Relaxed crystal structures

Ac3Cu3Sb4 (I-43d), relaxed in r2SCAN:
{"group": "I-43d", "cell": {"a": 10.154}, "sites": [["Ac", "12a", 0.375, 0, 0.25], ["Cu", "12b", 0.875, 0, 0.25], ["Sb", "16c", 0.0771, 0.0771, 0.0771]]}
